Relaxed structures from a DFT study of these cases:
- a single Ag adatom on monolayer MoS2
- a 2-atom Ag cluster on monolayer MoS2
- a 3-atom Ag cluster on monolayer MoS2
- a 4-atom Ag cluster on monolayer MoS2
- a 5-atom Ag cluster on monolayer MoS2
- a 6-atom Ag cluster on monolayer MoS2

They can include metastable forms and reference structures, such as a clean host or a free molecule. Learned potentials proposed many of the starting structures, and made any amorphous part.

A slab (Ag3Mo16S32, net moment 1 μB), relaxed in r2SCAN+rVV10:
51
Lattice="12.6896 0 0 6.3448 10.9895 0 0 0 21.6" pbc="T T F"
S 1.596 0.902 1.986
S 4.762 0.916 2.001
S 7.932 0.917 2.004
S 11.102 0.915 1.997
S 3.176 3.665 1.997
S 6.344 3.663 2.002
S 9.516 3.664 2
S 12.683 3.679 1.986
S 4.758 6.409 2.002
S 7.931 6.411 2.005
S 11.103 6.414 1.999
S 14.278 6.414 2.001
S 6.345 9.157 2
S 9.52 9.156 2
S 12.691 9.159 2.002
S 15.864 9.158 2.003
Mo 0.003 0 3.55
Mo 14.264 2.74 3.528
Mo 11.104 2.75 3.55
Mo 9.516 -0.001 3.558
Mo 4.758 2.745 3.557
Mo 7.929 2.749 3.557
Mo 6.343 5.494 3.558
Mo 9.52 5.495 3.558
Mo 12.685 5.507 3.556
Mo 15.859 5.496 3.557
Mo 4.759 8.24 3.557
Mo 7.933 8.244 3.559
Mo 11.103 8.242 3.558
Mo 14.274 8.245 3.558
Mo 9.525 10.98 3.557
Mo 12.691 10.986 3.558
S 1.593 0.899 5.102
S 4.765 0.917 5.115
S 7.931 0.918 5.112
S 11.103 0.916 5.114
S 3.157 3.654 5.1
S 6.343 3.664 5.114
S 9.523 3.663 5.114
S 12.678 3.678 5.101
S 4.758 6.409 5.114
S 7.93 6.41 5.113
S 11.102 6.409 5.122
S 14.28 6.415 5.115
S 6.347 9.163 5.114
S 9.515 9.157 5.122
S 12.69 9.158 5.114
S 15.864 9.157 5.112
Ag 1.201 0.966 7.514
Ag 12.524 3.331 7.516
Ag 13.035 2.047 9.746

A slab (Ag3Mo16S32, net moment 1 μB), relaxed in r2SCAN+rVV10:
51
Lattice="12.6896 0 0 6.3448 10.9895 0 0 0 21.6" pbc="T T F"
S 1.59 0.922 1.992
S 4.761 0.917 1.99
S 7.94 0.912 1.986
S 11.1 0.915 1.991
S 3.162 3.676 1.99
S 6.345 3.672 1.986
S 9.52 3.665 1.999
S 12.694 3.671 2.004
S 4.747 6.412 2.011
S 7.929 6.408 1.991
S 11.112 6.411 2.004
S 14.283 6.415 2.022
S 12.696 9.142 1.991
S 15.858 9.147 2.011
S 6.337 9.153 1.996
S 9.524 9.158 1.992
Mo 12.685 0.001 3.54
Mo 7.925 2.744 3.545
Mo 4.745 2.77 3.533
Mo 7.929 8.238 3.541
Mo 12.703 10.967 3.532
Mo 11.107 2.744 3.554
Mo 1.595 2.752 3.557
Mo 3.175 5.486 3.574
Mo 6.343 5.497 3.553
Mo 9.517 5.499 3.554
Mo 12.694 5.497 3.568
Mo 4.758 8.242 3.568
Mo 11.112 8.247 3.557
Mo 14.27 8.249 3.574
Mo 9.514 10.988 3.555
Mo 15.863 10.987 3.553
S 1.571 0.915 5.104
S 4.778 0.926 5.092
S 7.928 0.912 5.101
S 11.103 0.913 5.108
S 6.34 3.663 5.101
S 9.512 3.66 5.1
S 12.69 3.661 5.117
S 4.766 6.41 5.123
S 7.928 6.411 5.108
S 11.102 6.412 5.118
S 14.277 6.411 5.13
S 9.509 9.146 5.104
S 6.358 9.166 5.12
S 12.667 9.18 5.149
S 15.865 9.165 5.123
S 3.179 3.632 5.151
Ag 3.354 1.724 7.392
Ag 11.103 10.337 7.403
Ag 8.442 10.363 7.504

A slab (Ag3Mo16S32, net moment 1 μB), relaxed in r2SCAN+rVV10:
51
Lattice="12.6896 0 0 6.3448 10.9895 0 0 0 21.6" pbc="T T F"
S 1.595 0.918 2.003
S 4.758 0.931 1.979
S 7.923 0.919 2.003
S 11.103 0.922 1.999
S 3.176 3.66 2.006
S 6.341 3.661 2.007
S 9.515 3.664 2.007
S 12.691 3.665 2.007
S 4.759 6.403 1.996
S 7.933 6.398 1.993
S 11.104 6.415 2.003
S 14.274 6.398 1.993
S 6.337 9.162 1.983
S 9.521 9.163 2.001
S 12.686 9.162 2
S 15.869 9.162 1.983
Mo 4.759 8.241 3.545
Mo 7.911 8.233 3.531
Mo 14.297 8.233 3.532
Mo 3.202 0.018 3.552
Mo 6.315 0.018 3.55
Mo 1.589 2.75 3.562
Mo 4.758 2.742 3.564
Mo 7.929 2.75 3.563
Mo 11.104 2.751 3.562
Mo 3.173 5.495 3.556
Mo 6.345 5.495 3.557
Mo 9.519 5.498 3.562
Mo 12.688 5.498 3.563
Mo 11.103 8.233 3.567
Mo 6.342 10.985 3.55
Mo 15.865 10.985 3.551
S 1.592 0.912 5.11
S 7.924 0.911 5.11
S 11.104 0.913 5.109
S 3.172 3.668 5.119
S 6.346 3.668 5.12
S 9.517 3.663 5.119
S 12.69 3.663 5.119
S 4.758 6.415 5.109
S 7.93 6.42 5.115
S 11.103 6.413 5.135
S 14.278 6.42 5.114
S 9.481 9.142 5.097
S 12.725 9.143 5.097
S 6.34 9.154 5.101
S 15.867 9.153 5.101
S 4.76 0.915 5.152
Ag 11.094 10.8 7.489
Ag 9.802 8.429 7.61
Ag 12.418 8.431 7.599

A slab (Ag3Mo16S32, net moment 1 μB), relaxed in r2SCAN+rVV10:
51
Lattice="12.6896 0 0 6.3448 10.9895 0 0 0 21.6" pbc="T T F"
S 1.588 0.92 2.005
S 4.754 0.921 1.995
S 7.932 0.918 1.99
S 11.106 0.914 2.002
S 3.175 3.671 2.006
S 6.343 3.664 2.001
S 9.515 3.661 1.99
S 12.697 3.661 2
S 4.754 6.404 2.006
S 7.926 6.412 1.997
S 11.11 6.404 1.988
S 14.278 6.408 1.984
S 6.343 9.154 2.005
S 9.51 9.162 2.004
S 12.699 9.156 1.989
S 15.868 9.153 2
Mo 6.346 0.009 3.54
Mo 9.513 5.489 3.542
Mo 11.107 8.239 3.542
Mo 3.176 0.01 3.561
Mo 9.512 0.001 3.552
Mo 4.761 2.746 3.558
Mo 7.933 2.746 3.55
Mo 1.59 2.752 3.562
Mo 11.101 2.751 3.552
Mo 6.347 5.493 3.558
Mo 12.706 5.501 3.551
Mo 15.852 5.502 3.56
Mo 4.758 8.236 3.562
Mo 7.925 8.236 3.562
Mo 14.279 8.224 3.55
Mo 6.348 10.988 3.56
S 1.586 0.921 5.118
S 4.765 0.916 5.115
S 7.928 0.917 5.107
S 11.1 0.918 5.107
S 3.175 3.665 5.12
S 6.35 3.66 5.11
S 9.514 3.663 5.108
S 12.689 3.666 5.111
S 4.76 6.407 5.12
S 7.934 6.404 5.115
S 11.11 6.406 5.106
S 6.34 9.155 5.119
S 9.517 9.16 5.106
S 12.697 9.154 5.105
S 15.858 9.156 5.11
S 14.24 6.431 5.158
Ag 12.781 7.299 7.229
Ag 10.39 8.688 7.379
Ag 11.652 7.963 9.538

A slab (Ag3Mo16S32, net moment 1 μB), relaxed in r2SCAN+rVV10:
51
Lattice="12.6896 0 0 6.3448 10.9895 0 0 0 21.6" pbc="T T F"
S 1.589 0.917 2.007
S 4.755 0.917 2.006
S 7.928 0.919 2.005
S 11.105 0.918 2.007
S 3.172 3.66 2.001
S 6.347 3.656 2.001
S 9.518 3.655 1.994
S 12.688 3.655 2
S 4.755 6.411 1.994
S 7.927 6.41 1.99
S 11.111 6.409 1.99
S 14.28 6.41 1.995
S 6.344 9.162 1.997
S 9.517 9.177 1.984
S 12.686 9.159 1.998
S 15.861 9.164 1.998
Mo 6.334 5.491 3.547
Mo 9.522 5.483 3.54
Mo 11.081 8.249 3.538
Mo 7.947 8.254 3.538
Mo 0.003 0 3.561
Mo 3.171 0.004 3.567
Mo 6.343 0 3.559
Mo 9.516 0.002 3.56
Mo 4.758 2.748 3.559
Mo 14.275 2.749 3.56
Mo 7.933 2.75 3.562
Mo 11.103 2.752 3.565
Mo 3.173 5.495 3.553
Mo 12.702 5.487 3.55
Mo 14.28 8.24 3.553
Mo 17.443 8.241 3.553
S 1.584 0.92 5.12
S 4.763 0.92 5.118
S 7.93 0.911 5.119
S 11.104 0.912 5.118
S 3.173 3.668 5.115
S 6.341 3.667 5.115
S 9.524 3.676 5.138
S 12.691 3.668 5.12
S 4.756 6.411 5.107
S 7.918 6.407 5.1
S 11.118 6.398 5.108
S 14.281 6.411 5.107
S 12.68 9.149 5.101
S 6.354 9.15 5.107
S 9.512 9.15 5.124
S 15.861 9.158 5.112
Ag 9.727 5.25 7.225
Ag 9.336 7.998 7.346
Ag 9.344 6.518 9.502

A slab (Ag3Mo16S32, net moment 0.8 μB), relaxed in PBEsol:
51
Lattice="12.5632 0 0 6.2816 10.8801 0 0 0 21.3849" pbc="T T F"
S 6.276 9.072 1.94
S 15.71 9.072 1.94
S 1.582 0.912 1.963
S 4.711 0.913 1.952
S 7.841 0.912 1.963
S 10.993 0.914 1.959
S 3.148 3.621 1.97
S 6.274 3.621 1.97
S 9.42 3.631 1.968
S 12.566 3.631 1.968
S 4.711 6.338 1.954
S 7.856 6.332 1.953
S 14.129 6.331 1.953
S 10.993 6.356 1.968
S 9.432 9.071 1.967
S 12.555 9.071 1.967
Mo 3.161 0.013 3.523
Mo 6.261 0.014 3.522
Mo 1.573 2.724 3.527
Mo 4.711 2.708 3.534
Mo 7.85 2.724 3.526
Mo 10.993 2.724 3.524
Mo 3.141 5.441 3.519
Mo 6.281 5.441 3.519
Mo 9.427 5.445 3.528
Mo 12.559 5.445 3.529
Mo 4.711 8.16 3.502
Mo 7.834 8.151 3.494
Mo 10.993 8.153 3.541
Mo 14.151 8.15 3.494
Mo 6.283 10.877 3.511
Mo 15.703 10.877 3.511
S 1.571 0.905 5.078
S 4.711 0.897 5.122
S 7.851 0.905 5.078
S 10.993 0.902 5.07
S 3.14 3.633 5.087
S 6.283 3.633 5.087
S 9.423 3.627 5.086
S 12.563 3.626 5.086
S 10.993 6.349 5.107
S 4.711 6.355 5.072
S 7.851 6.359 5.081
S 14.135 6.359 5.082
S 9.382 9.048 5.073
S 12.604 9.049 5.073
S 6.275 9.062 5.062
S 15.711 9.062 5.062
Ag 10.985 10.681 7.423
Ag 9.693 8.319 7.533
Ag 12.293 8.321 7.523

A slab (Ag3Mo16S32, net moment 0.6 μB), relaxed in rev-vdW-DF2:
51
Lattice="12.6803 0 0 6.3402 10.9815 0 0 0 21.5842" pbc="T T F"
S 1.594 0.92 1.987
S 4.752 0.923 1.97
S 7.921 0.923 1.987
S 11.094 0.918 1.988
S 3.174 3.658 1.992
S 6.338 3.658 1.993
S 9.506 3.661 1.991
S 12.683 3.666 1.993
S 4.756 6.4 1.983
S 7.926 6.392 1.976
S 11.098 6.406 1.987
S 14.26 6.392 1.977
S 6.334 9.155 1.968
S 9.511 9.158 1.986
S 12.68 9.155 1.984
S 15.857 9.157 1.97
Mo 6.321 0.014 3.547
Mo 4.755 8.237 3.543
Mo 7.909 8.226 3.53
Mo 14.282 8.225 3.53
Mo 6.345 10.978 3.548
Mo 3.188 0.014 3.553
Mo 1.588 2.748 3.56
Mo 4.755 2.736 3.559
Mo 7.923 2.748 3.563
Mo 11.095 2.749 3.557
Mo 6.341 5.493 3.556
Mo 9.513 5.494 3.557
Mo 12.678 5.495 3.563
Mo 15.849 5.493 3.553
Mo 11.095 8.229 3.558
Mo 15.846 10.978 3.551
S 1.589 0.913 5.124
S 7.917 0.911 5.123
S 11.097 0.911 5.115
S 3.171 3.665 5.129
S 6.337 3.664 5.13
S 9.512 3.663 5.129
S 12.681 3.659 5.13
S 4.754 6.412 5.117
S 7.928 6.415 5.125
S 11.092 6.412 5.138
S 14.267 6.416 5.127
S 6.337 9.147 5.111
S 9.48 9.134 5.106
S 12.711 9.137 5.104
S 15.854 9.145 5.112
S 4.758 0.91 5.154
Ag 12.418 8.424 7.647
Ag 11.089 10.832 7.55
Ag 9.771 8.424 7.659

A slab (Ag3Mo16S32, net moment 0.9 μB), relaxed in PBEsol:
51
Lattice="12.5632 0 0 6.2816 10.8801 0 0 0 21.3849" pbc="T T F"
S 14.135 6.346 1.946
S 12.573 9.063 1.95
S 1.573 0.91 1.967
S 4.706 0.91 1.959
S 7.852 0.909 1.952
S 10.997 0.904 1.963
S 3.144 3.635 1.969
S 6.279 3.628 1.961
S 9.421 3.625 1.952
S 12.57 3.625 1.96
S 4.705 6.34 1.969
S 7.846 6.35 1.959
S 11.001 6.34 1.95
S 6.28 9.063 1.967
S 9.416 9.07 1.967
S 15.709 9.062 1.959
Mo 3.143 0.006 3.528
Mo 6.282 0.004 3.506
Mo 9.418 -0.001 3.516
Mo 1.575 2.724 3.525
Mo 4.714 2.72 3.523
Mo 7.854 2.719 3.513
Mo 10.991 2.724 3.516
Mo 6.283 5.438 3.523
Mo 9.419 5.438 3.507
Mo 12.577 5.446 3.515
Mo 15.691 5.448 3.527
Mo 14.136 8.144 3.514
Mo 4.71 8.154 3.525
Mo 7.847 8.155 3.529
Mo 11 8.156 3.508
Mo 6.285 10.878 3.525
S 1.57 0.913 5.085
S 4.718 0.907 5.082
S 7.85 0.908 5.073
S 10.989 0.909 5.073
S 3.144 3.628 5.087
S 6.288 3.623 5.077
S 9.42 3.628 5.073
S 12.562 3.63 5.077
S 4.711 6.344 5.087
S 7.854 6.34 5.082
S 11.004 6.345 5.076
S 14.094 6.37 5.123
S 6.275 9.064 5.085
S 9.425 9.066 5.077
S 12.57 9.058 5.077
S 15.7 9.066 5.077
Ag 12.639 7.221 7.165
Ag 10.264 8.603 7.315
Ag 11.514 7.883 9.468

A slab (Ag3Mo16S32, net moment 0.9 μB), relaxed in rev-vdW-DF2:
51
Lattice="12.6803 0 0 6.3402 10.9815 0 0 0 21.5842" pbc="T T F"
S 1.587 0.919 1.99
S 4.751 0.919 1.982
S 7.926 0.917 1.977
S 11.098 0.913 1.989
S 3.174 3.668 1.992
S 6.338 3.662 1.987
S 9.509 3.659 1.977
S 12.687 3.658 1.984
S 4.75 6.4 1.992
S 7.919 6.408 1.982
S 11.102 6.399 1.973
S 14.268 6.404 1.968
S 6.338 9.148 1.99
S 12.69 9.149 1.973
S 15.856 9.147 1.984
S 9.503 9.155 1.988
Mo 6.341 0.005 3.54
Mo 7.927 2.745 3.548
Mo 9.506 5.487 3.539
Mo 12.696 5.497 3.546
Mo 11.102 8.233 3.539
Mo 14.268 8.219 3.547
Mo 3.171 0.008 3.559
Mo 9.505 0 3.551
Mo 1.589 2.75 3.559
Mo 4.758 2.745 3.557
Mo 11.093 2.75 3.551
Mo 6.342 5.489 3.557
Mo 15.839 5.497 3.558
Mo 4.753 8.231 3.559
Mo 7.919 8.231 3.559
Mo 6.343 10.98 3.558
S 1.585 0.921 5.128
S 4.761 0.915 5.125
S 7.922 0.917 5.117
S 11.092 0.917 5.118
S 3.172 3.662 5.13
S 6.346 3.657 5.121
S 9.508 3.663 5.118
S 12.68 3.665 5.12
S 4.755 6.403 5.13
S 7.928 6.4 5.125
S 11.104 6.404 5.114
S 6.335 9.148 5.128
S 12.687 9.144 5.115
S 15.846 9.149 5.121
S 9.512 9.15 5.112
S 14.231 6.426 5.161
Ag 12.728 7.291 7.288
Ag 10.302 8.707 7.437
Ag 11.576 7.977 9.61

A slab (Ag4Mo16S32), relaxed in r2SCAN+rVV10:
52
Lattice="12.6896 0 0 6.3448 10.9895 0 0 0 21.6" pbc="T T F"
S 1.586 0.915 2.008
S 4.756 0.918 2.003
S 7.933 0.917 1.991
S 11.109 0.919 2.016
S 3.176 3.661 2.009
S 6.345 3.662 1.992
S 9.521 3.673 1.972
S 12.687 3.658 2.007
S 4.766 6.411 2.002
S 7.93 6.421 1.998
S 11.106 6.417 1.995
S 14.277 6.405 1.999
S 6.34 9.163 2.004
S 9.515 9.16 2.005
S 12.691 9.154 1.992
S 15.86 9.151 1.98
Mo 7.944 2.761 3.534
Mo 9.515 5.497 3.542
Mo 14.277 8.241 3.55
Mo 12.687 10.982 3.548
Mo 3.173 0.001 3.561
Mo 1.588 2.744 3.562
Mo 4.768 2.745 3.559
Mo 11.079 2.762 3.551
Mo 3.175 5.496 3.558
Mo 6.351 5.489 3.555
Mo 12.686 5.496 3.554
Mo 7.923 8.245 3.557
Mo 11.105 8.243 3.554
Mo 17.439 8.242 3.552
Mo 6.354 10.984 3.569
Mo 15.855 10.968 3.551
S 1.595 0.917 5.121
S 4.764 0.914 5.114
S 7.921 0.911 5.107
S 11.1 0.912 5.125
S 3.18 3.664 5.114
S 6.371 3.658 5.118
S 9.5 3.682 5.111
S 12.68 3.664 5.106
S 4.764 6.407 5.114
S 7.936 6.411 5.11
S 11.1 6.412 5.108
S 14.274 6.41 5.113
S 15.844 9.15 5.113
S 6.34 9.153 5.121
S 9.517 9.156 5.111
S 12.701 9.162 5.122
Ag 10.063 0.922 7.378
Ag 8.566 3.217 7.517
Ag 14.766 9.73 7.49
Ag 7.93 1 8.897

A slab (Ag4Mo16S32), relaxed in r2SCAN+rVV10:
52
Lattice="12.6896 0 0 6.3448 10.9895 0 0 0 21.6" pbc="T T F"
S 1.58 0.917 1.983
S 4.764 0.918 2.021
S 7.927 0.916 2.011
S 11.098 0.915 2.001
S 3.177 3.661 2.001
S 6.345 3.665 2.011
S 9.512 3.663 2.006
S 12.69 3.668 1.996
S 4.763 6.408 2.003
S 7.927 6.407 2.002
S 11.105 6.403 1.988
S 14.281 6.41 1.998
S 6.345 9.161 1.995
S 9.511 9.157 1.99
S 12.708 9.162 1.979
S 15.865 9.158 1.999
Mo 3.15 0.002 3.549
Mo 14.271 2.744 3.545
Mo 11.125 8.245 3.522
Mo 0.001 0.002 3.553
Mo 11.104 2.749 3.554
Mo 4.757 2.761 3.569
Mo 7.928 2.75 3.566
Mo 3.173 5.492 3.555
Mo 6.345 5.495 3.565
Mo 9.517 5.501 3.555
Mo 12.69 5.499 3.553
Mo 4.761 8.243 3.551
Mo 7.921 8.24 3.552
Mo 14.278 8.239 3.551
Mo 12.691 10.965 3.56
Mo 15.862 10.985 3.56
S 1.574 0.912 5.109
S 4.746 0.917 5.126
S 7.931 0.908 5.115
S 11.104 0.919 5.114
S 3.163 3.666 5.115
S 6.348 3.669 5.123
S 9.524 3.668 5.112
S 12.688 3.665 5.11
S 4.757 6.414 5.114
S 7.935 6.413 5.115
S 11.109 6.432 5.106
S 14.277 6.407 5.11
S 9.515 9.147 5.1
S 12.688 9.135 5.107
S 6.357 9.168 5.128
S 15.867 9.153 5.112
Ag 4.042 0.031 7.35
Ag 7.747 10.272 7.395
Ag 11.915 8.746 7.541
Ag 9.642 9.067 8.929

A slab (Ag4Mo16S32), relaxed in r2SCAN+rVV10:
52
Lattice="12.6896 0 0 6.3448 10.9895 0 0 0 21.6" pbc="T T F"
S 1.59 0.919 1.988
S 4.758 0.914 1.997
S 7.933 0.914 1.999
S 11.099 0.919 1.989
S 3.176 3.664 1.993
S 6.346 3.672 1.995
S 9.513 3.663 1.992
S 12.689 3.667 1.992
S 4.769 6.41 2.023
S 7.922 6.409 2.019
S 11.105 6.412 1.997
S 14.275 6.412 1.998
S 6.343 9.16 1.98
S 9.51 9.154 2.001
S 12.69 9.156 2.003
S 15.869 9.153 2.005
Mo 12.689 0.004 3.536
Mo 4.762 2.747 3.549
Mo 11.105 2.749 3.546
Mo 14.274 2.749 3.546
Mo 3.168 0.001 3.553
Mo 6.345 0.001 3.556
Mo 9.522 0.001 3.555
Mo 7.929 2.747 3.552
Mo 6.346 5.475 3.588
Mo 9.529 5.488 3.551
Mo 12.69 5.495 3.554
Mo 15.85 5.489 3.553
Mo 11.103 8.239 3.557
Mo 14.276 8.239 3.559
Mo 4.779 8.258 3.56
Mo 7.911 8.258 3.554
S 1.582 0.92 5.104
S 4.755 0.912 5.112
S 7.934 0.913 5.113
S 11.109 0.921 5.105
S 6.346 3.636 5.115
S 3.167 3.659 5.112
S 9.522 3.661 5.115
S 12.69 3.662 5.105
S 4.731 6.404 5.133
S 7.961 6.408 5.129
S 11.107 6.409 5.113
S 14.27 6.408 5.113
S 6.346 9.185 5.109
S 9.509 9.16 5.113
S 12.689 9.159 5.112
S 15.869 9.161 5.116
Ag 6.499 4.051 7.692
Ag 5.096 6.375 7.681
Ag 7.725 6.457 7.722
Ag 6.339 8.782 7.692

A slab (Ag4Mo16S32), relaxed in r2SCAN+rVV10:
52
Lattice="12.6896 0 0 6.3448 10.9895 0 0 0 21.6" pbc="T T F"
S 1.588 0.913 2.004
S 4.758 0.919 2.011
S 7.929 0.92 2.007
S 11.108 0.91 1.996
S 9.523 3.65 1.971
S 3.177 3.659 2.006
S 6.343 3.658 2.02
S 12.697 3.662 1.995
S 4.754 6.415 1.983
S 7.929 6.415 1.986
S 11.108 6.412 1.988
S 14.272 6.41 1.999
S 6.341 9.159 1.992
S 9.521 9.163 2.001
S 12.686 9.16 2.007
S 15.857 9.16 2
Mo 11.108 2.747 3.543
Mo 9.525 5.473 3.524
Mo 15.862 5.499 3.548
Mo 7.928 8.252 3.547
Mo 3.173 0 3.563
Mo 6.341 0.001 3.565
Mo 9.521 0.002 3.556
Mo 1.587 2.745 3.557
Mo 4.75 2.742 3.574
Mo 7.955 2.76 3.554
Mo 6.332 5.512 3.55
Mo 12.685 5.492 3.554
Mo 4.758 8.239 3.552
Mo 11.097 8.237 3.557
Mo 14.274 8.24 3.558
Mo 6.345 10.985 3.555
S 1.585 0.914 5.117
S 4.756 0.909 5.125
S 7.939 0.922 5.11
S 11.106 0.918 5.109
S 3.165 3.667 5.119
S 6.349 3.675 5.129
S 9.542 3.673 5.106
S 12.688 3.662 5.111
S 4.758 6.425 5.112
S 7.935 6.425 5.102
S 11.086 6.39 5.115
S 14.271 6.408 5.112
S 6.343 9.143 5.127
S 9.514 9.155 5.115
S 12.687 9.151 5.115
S 15.861 9.159 5.115
Ag 6.935 4.636 7.362
Ag 9.674 4.858 7.438
Ag 5.958 7.206 7.381
Ag 8.068 6.444 8.896

A slab (Ag4Mo16S32), relaxed in r2SCAN+rVV10:
52
Lattice="12.6896 0 0 6.3448 10.9895 0 0 0 21.6" pbc="T T F"
S 1.585 0.914 2.01
S 4.753 0.917 2.001
S 7.93 0.913 1.989
S 11.108 0.917 2.019
S 3.172 3.659 2.005
S 6.343 3.665 1.992
S 9.523 3.674 1.975
S 12.686 3.659 2.006
S 4.761 6.408 1.999
S 7.928 6.417 1.995
S 11.106 6.417 1.995
S 14.275 6.405 1.999
S 6.346 9.162 2.005
S 9.518 9.161 2.002
S 12.691 9.155 1.993
S 15.861 9.152 1.984
Mo 7.946 2.762 3.531
Mo 9.516 5.499 3.544
Mo 17.445 8.24 3.55
Mo 12.684 10.984 3.548
Mo 3.173 0.001 3.562
Mo 1.588 2.744 3.564
Mo 4.765 2.745 3.557
Mo 11.081 2.763 3.554
Mo 3.174 5.494 3.557
Mo 6.35 5.493 3.554
Mo 12.686 5.497 3.556
Mo 7.933 8.244 3.557
Mo 11.106 8.245 3.554
Mo 14.278 8.242 3.55
Mo 6.355 10.984 3.571
Mo 15.854 10.97 3.552
S 1.594 0.916 5.123
S 4.763 0.915 5.115
S 7.919 0.911 5.107
S 11.096 0.913 5.126
S 3.178 3.665 5.115
S 6.368 3.659 5.113
S 9.498 3.681 5.108
S 12.681 3.666 5.111
S 4.763 6.406 5.112
S 7.933 6.41 5.111
S 11.101 6.413 5.11
S 14.275 6.409 5.114
S 15.849 9.149 5.111
S 6.347 9.15 5.119
S 9.519 9.158 5.116
S 12.7 9.162 5.122
Ag 10.046 0.926 7.372
Ag 14.716 9.753 7.449
Ag 8.549 3.219 7.497
Ag 7.908 1.007 8.889

A slab (Ag4Mo16S32), relaxed in PBEsol:
52
Lattice="12.5632 0 0 6.2816 10.8801 0 0 0 21.3849" pbc="T T F"
S 1.573 0.908 1.946
S 10.989 0.908 1.946
S 12.563 3.631 1.947
S 6.28 9.064 1.948
S 4.71 0.907 1.957
S 7.853 0.908 1.958
S 3.147 3.629 1.954
S 6.282 3.641 1.966
S 9.415 3.628 1.954
S 4.726 6.345 1.994
S 7.838 6.344 1.99
S 10.991 6.348 1.956
S 14.136 6.348 1.957
S 9.412 9.06 1.963
S 12.564 9.065 1.96
S 15.715 9.059 1.966
Mo 3.136 0 3.514
Mo 6.281 0 3.516
Mo 9.427 0 3.515
Mo 12.563 0.005 3.499
Mo 4.713 2.719 3.516
Mo 7.85 2.72 3.518
Mo 10.994 2.722 3.505
Mo 14.132 2.722 3.505
Mo 9.434 5.433 3.518
Mo 12.563 5.441 3.512
Mo 15.692 5.434 3.519
Mo 4.73 8.175 3.531
Mo 7.834 8.175 3.527
Mo 10.992 8.158 3.518
Mo 14.134 8.158 3.52
Mo 6.283 5.422 3.568
S 1.566 0.913 5.067
S 4.707 0.901 5.076
S 7.855 0.901 5.077
S 10.998 0.914 5.068
S 3.131 3.621 5.078
S 6.283 3.593 5.091
S 9.432 3.622 5.08
S 12.563 3.625 5.066
S 4.677 6.343 5.109
S 7.889 6.346 5.107
S 11.001 6.345 5.076
S 14.124 6.345 5.077
S 6.283 9.1 5.083
S 9.419 9.071 5.08
S 12.563 9.069 5.076
S 15.706 9.071 5.082
Ag 6.409 4.019 7.625
Ag 5.037 6.34 7.604
Ag 7.652 6.399 7.649
Ag 6.296 8.723 7.632

A slab (Ag4Mo16S32), relaxed in rev-vdW-DF2:
52
Lattice="12.6803 0 0 6.3402 10.9815 0 0 0 21.5842" pbc="T T F"
S 1.588 0.917 1.972
S 4.755 0.914 1.982
S 7.926 0.915 1.984
S 11.091 0.917 1.972
S 3.175 3.662 1.978
S 6.341 3.671 1.983
S 9.505 3.661 1.978
S 12.68 3.665 1.975
S 4.767 6.405 2.01
S 7.914 6.404 2.008
S 11.095 6.407 1.983
S 14.266 6.407 1.983
S 9.503 9.146 1.987
S 12.681 9.15 1.987
S 15.858 9.146 1.989
S 6.339 9.151 1.966
Mo 3.166 0 3.549
Mo 9.515 0 3.55
Mo 12.68 0.003 3.533
Mo 4.758 2.745 3.548
Mo 11.096 2.747 3.541
Mo 14.264 2.747 3.541
Mo 6.34 0 3.553
Mo 7.923 2.745 3.55
Mo 6.342 5.471 3.591
Mo 9.521 5.484 3.551
Mo 12.681 5.491 3.55
Mo 15.839 5.484 3.551
Mo 11.095 8.233 3.554
Mo 14.266 8.233 3.555
Mo 4.774 8.252 3.559
Mo 7.906 8.252 3.555
S 1.581 0.92 5.112
S 4.752 0.911 5.121
S 7.928 0.911 5.122
S 11.1 0.92 5.113
S 6.341 3.631 5.127
S 3.163 3.655 5.121
S 9.517 3.656 5.123
S 12.68 3.659 5.113
S 4.727 6.402 5.141
S 7.955 6.405 5.14
S 11.101 6.404 5.122
S 14.26 6.404 5.123
S 6.341 9.18 5.118
S 9.504 9.154 5.123
S 12.68 9.153 5.122
S 15.855 9.155 5.124
Ag 5.073 6.402 7.716
Ag 6.461 4.035 7.776
Ag 7.719 6.461 7.766
Ag 6.347 8.831 7.78

A slab (Ag4Mo16S32), relaxed in PBEsol:
52
Lattice="12.5632 0 0 6.2816 10.8801 0 0 0 21.3849" pbc="T T F"
S 9.427 3.612 1.941
S 10.997 6.348 1.949
S 4.706 6.351 1.943
S 7.849 6.35 1.947
S 1.571 0.904 1.963
S 4.712 0.912 1.972
S 7.85 0.914 1.972
S 10.997 0.902 1.96
S 3.146 3.623 1.967
S 6.282 3.621 1.983
S 12.568 3.625 1.958
S 14.129 6.344 1.959
S 6.277 9.067 1.953
S 9.428 9.071 1.96
S 12.559 9.07 1.967
S 15.7 9.071 1.959
Mo 3.141 0 3.524
Mo 6.279 0.001 3.53
Mo 9.426 0.002 3.522
Mo 1.572 2.717 3.519
Mo 4.704 2.717 3.54
Mo 7.873 2.732 3.527
Mo 10.998 2.719 3.513
Mo 9.429 5.422 3.489
Mo 12.557 5.436 3.518
Mo 15.704 5.445 3.512
Mo 6.267 5.457 3.514
Mo 4.709 8.156 3.514
Mo 7.85 8.169 3.51
Mo 10.987 8.154 3.52
Mo 14.132 8.158 3.519
Mo 6.283 10.876 3.52
S 1.571 0.906 5.082
S 4.707 0.898 5.091
S 7.859 0.909 5.081
S 10.997 0.905 5.08
S 3.131 3.631 5.084
S 6.284 3.641 5.1
S 9.449 3.643 5.079
S 12.564 3.625 5.078
S 10.972 6.325 5.081
S 14.128 6.346 5.076
S 4.711 6.363 5.081
S 7.857 6.359 5.069
S 6.28 9.045 5.094
S 9.421 9.065 5.079
S 12.562 9.059 5.08
S 15.702 9.066 5.08
Ag 6.736 4.675 7.274
Ag 5.964 7.303 7.263
Ag 9.459 4.783 7.369
Ag 7.911 6.359 8.877
